NiHI (P63/mmc)

NiHI was modelled from VHI (P63/mmc; itself a randomly generated crystal) by replacing V by Ni.

Structure relaxed by PBE in the program GPAW. Relaxed separately: the machine-learned potential SevenNet-0 and LDA (VASP).

Computing times, on virtual CPUs of a shared server
Method | k-points | One run
PBE (GPAW) | 9×9×5 | 2.1 min on 2 CPUs
LDA (VASP) | 9×9×5 | not given
r2SCAN (VASP) | 9×9×5 | not given
HSE06 (VASP) | 5×5×3 | not given
SevenNet-0 | n/a | under 1 s on 1 CPU
One run is the wall time to compute the 6-atom cell from scratch, at fixed geometry with those k-points, plus any analysis of its bands, orbitals and charges, which differs between methods.

The density of states is a broadened average over interpolated bands, and can be 20% or more from the value at the Fermi level itself. The orbitals' densities at the program's own Fermi level add up to more than the PBE density of states. Two such values in three are over 10% too low, and some by half. The properties listed below are for a state with no moment on Ni. The formation energy's elemental references include the I2 molecule.

The crystal is hexagonal (P63/mmc). Its primitive cell in extended XYZ format, in Å:
6
Lattice="4.4221 0 0 -2.211 3.8296 0 0 0 6.4399" pbc="T T T"
H 0 0 0
H 0 0 3.22
Ni 0 0 1.61
Ni 0 0 4.83
I 2.211 1.277 1.61
I 0 2.553 4.83

Property | Method and value
Formation energy (eV/atom) | PBE gives 0.074, SevenNet-0 gives 0.006, LDA gives −0.149
Volume per atom (Å³) | PBE gives 18.18, SevenNet-0 gives 17.28, LDA gives 16.52
Density of states at E_F (states/eV per atom) | PBE gives 0.46, LDA gives 0.40
Highest phonon at Γ (cm⁻¹) | SevenNet-0 gives 2420

It has no band gap in PBE, and the states at the Fermi level are mainly Ni d. Local-orbital PBE in the program CP2K has no result, as it didn't converge within the allowed steps.

At 0 K, local-orbital PBEsol in the program SIESTA finds it unstable, with imaginary vibration at the zone centre (down to 321i cm⁻¹). In PBE it is unstable against its elements.